Relaxed structures: In0.4375Ga0.5625As0.125P0.875/In0.4375Al0.5625P on In0.375Al0.625As(110)

Each layer is strained to the substrate's lattice, and an alloy is one quasirandom cell.

Bulk In0.4375Ga0.5625As0.125P0.875, strained in its (110) plane (2 As, 9 Ga, 7 In and 14 P atoms), relaxed in r2SCAN+rVV10:
32
Lattice="8.235 0 0 0 11.646 0 0 0 7.8714" pbc="T T T"
P 6.065 4.396 0.877
Ga 4.161 5.847 0.948
In 8.197 5.841 0.948
P 2.149 10.164 0.873
Ga 4.159 11.524 0.903
In 8.204 11.575 0.942
P 2.174 4.511 0.976
P 6.093 10.057 0.977
P 0.004 1.491 2.939
P 4.23 7.179 2.945
In 2.102 8.642 2.927
As 4.13 1.28 2.951
In 2.085 2.961 2.979
In 6.162 2.956 2.969
P 8.113 7.308 3.035
Ga 6.119 8.673 2.965
P 2.056 4.606 4.934
P 6.076 10.075 4.927
P 6.161 4.485 5.032
Ga 4.144 5.863 4.955
Ga 8.192 5.903 4.969
As 2.15 10.2 5.019
Ga 4.199 11.565 4.991
In 8.15 11.616 4.954
P 8.229 7.416 6.818
P 4.239 1.389 6.879
P 8.118 1.607 6.895
In 2.112 2.922 6.865
Ga 6.127 2.941 6.877
P 4.126 7.286 6.894
Ga 2.104 8.666 6.905
Ga 6.133 8.683 6.877

Bulk In0.4375Al0.5625P, strained in its (110) plane (9 Al, 7 In and 16 P atoms), relaxed in r2SCAN+rVV10:
32
Lattice="8.235 0 0 0 11.646 0 0 0 7.8306" pbc="T T T"
In 4.153 0.022 0.942
In 8.199 0.022 0.945
P 2.163 4.361 0.876
Al 4.151 5.747 0.943
In 8.204 5.737 0.942
P 6.174 10.09 0.879
P 6.074 4.251 0.978
P 2.06 10.207 0.982
P 4.118 7.09 2.944
P 4.234 1.478 3.038
P 8.12 1.503 3.027
In 2.075 2.908 2.984
Al 6.159 2.914 2.983
P 0.004 7.179 3.04
In 2.079 8.685 2.999
In 6.159 8.675 2.995
Al 4.144 0.046 4.927
Al 8.203 0.061 4.929
P 6.177 4.383 4.896
Al 4.146 5.757 4.923
Al 8.204 5.767 4.927
P 2.065 10.418 4.899
P 2.055 4.492 5.002
P 6.164 10.301 5.004
P 4.117 1.59 6.743
P 8.123 7.295 6.742
P -0.001 1.614 6.76
Al 2.076 2.938 6.805
Al 6.159 2.923 6.806
P 4.234 7.206 6.836
In 2.076 8.686 6.795
Al 6.163 8.699 6.799

A superlattice of the two layers (18 Al, 4 As, 18 Ga, 28 In and 60 P atoms), relaxed in r2SCAN:
128
Lattice="8.235 0 0 0 11.646 0 0 0 31.404" pbc="T T T"
P 6.084 4.359 0.832
P 2.17 4.429 0.853
Ga 4.17 5.804 0.902
In 8.206 5.809 0.932
Ga 4.15 11.58 0.928
In 8.204 11.624 0.912
P 6.086 10.094 0.98
P 2.152 10.252 0.963
P 8.232 1.51 2.927
In 2.084 2.971 2.936
P 4.227 7.158 2.904
In 2.107 8.638 2.934
Ga 6.117 8.674 2.941
As 4.139 1.31 2.973
In 6.165 2.977 2.965
P 8.118 7.3 3.007
P 2.056 4.61 4.897
Ga 4.143 5.869 4.936
P 6.077 10.065 4.911
In 8.153 11.61 4.928
P 6.164 4.5 5.026
Ga 8.196 5.911 4.953
As 2.156 10.196 5.024
Ga 4.206 11.564 4.985
In 2.111 2.923 6.83
P 8.231 7.417 6.806
P 4.241 1.394 6.861
P 8.118 1.603 6.875
Ga 6.13 2.946 6.868
P 4.125 7.286 6.884
Ga 2.104 8.669 6.913
Ga 6.134 8.681 6.863
P 2.15 10.17 8.746
Ga 4.159 11.527 8.749
P 6.068 4.392 8.752
P 2.174 4.505 8.822
Ga 4.162 5.843 8.811
In 8.2 5.839 8.807
P 6.092 10.062 8.824
In 8.204 11.582 8.804
As 4.129 1.275 10.788
P 0.004 1.482 10.817
In 2.085 2.957 10.83
P 4.231 7.182 10.808
In 2.106 8.653 10.802
Ga 6.119 8.677 10.805
In 6.163 2.952 10.853
P 8.115 7.32 10.885
P 2.051 4.625 12.769
Ga 4.146 5.87 12.823
Ga 8.195 5.908 12.808
P 6.077 10.062 12.771
Ga 4.205 11.564 12.824
In 8.154 11.603 12.836
P 6.174 4.503 12.908
As 2.156 10.185 12.916
P 4.237 1.499 14.611
In 2.091 2.948 14.689
P 8.222 7.357 14.692
Ga 6.143 8.647 14.703
P 8.12 1.615 14.768
Ga 6.143 2.977 14.762
P 4.128 7.246 14.799
Ga 2.088 8.627 14.794
P 2.056 10.117 16.636
P 6.172 10.055 16.611
P 2.165 4.439 16.742
Al 4.141 5.783 16.737
In 8.196 5.769 16.702
In 4.149 11.615 16.666
In 8.196 11.617 16.716
P 6.058 4.29 16.762
Al 6.152 2.899 18.73
P 4.122 7.115 18.73
In 2.074 8.69 18.733
P 4.223 1.452 18.764
P 8.12 1.484 18.783
In 2.071 2.897 18.769
P 8.232 7.19 18.812
In 6.161 8.681 18.76
P 6.172 4.37 20.646
P 2.061 10.421 20.635
Al 4.141 0.046 20.677
Al 8.202 0.064 20.692
Al 4.145 5.752 20.686
Al 8.199 5.76 20.686
P 2.053 4.489 20.778
P 6.163 10.308 20.766
P -0.001 1.615 22.52
P 4.115 1.585 22.502
P 8.119 7.292 22.498
In 2.075 8.682 22.532
Al 2.076 2.936 22.575
Al 6.156 2.919 22.559
P 4.233 7.205 22.592
Al 6.16 8.698 22.559
In 4.152 0.02 24.543
In 8.198 0.016 24.527
P 2.163 4.363 24.47
Al 4.15 5.747 24.528
In 8.202 5.735 24.53
P 6.173 10.084 24.478
P 6.07 4.254 24.552
P 2.059 10.201 24.553
P 4.119 7.089 26.526
P 4.233 1.482 26.646
P 8.117 1.509 26.598
In 2.074 2.909 26.575
Al 6.157 2.917 26.552
P 0.004 7.167 26.635
In 2.077 8.679 26.572
In 6.162 8.672 26.602
Al 4.144 0.048 28.539
Al 8.205 0.073 28.497
P 6.17 4.368 28.466
Al 4.147 5.75 28.498
Al 8.205 5.761 28.531
P 2.063 10.436 28.451
P 2.065 4.472 28.605
P 6.167 10.314 28.607
P 0.003 1.609 30.333
P 8.129 7.352 30.308
Al 2.099 2.916 30.418
Al 6.147 2.89 30.364
P 4.229 7.244 30.371
In 2.091 8.721 30.351
Al 6.151 8.73 30.416
P 4.126 1.487 30.45
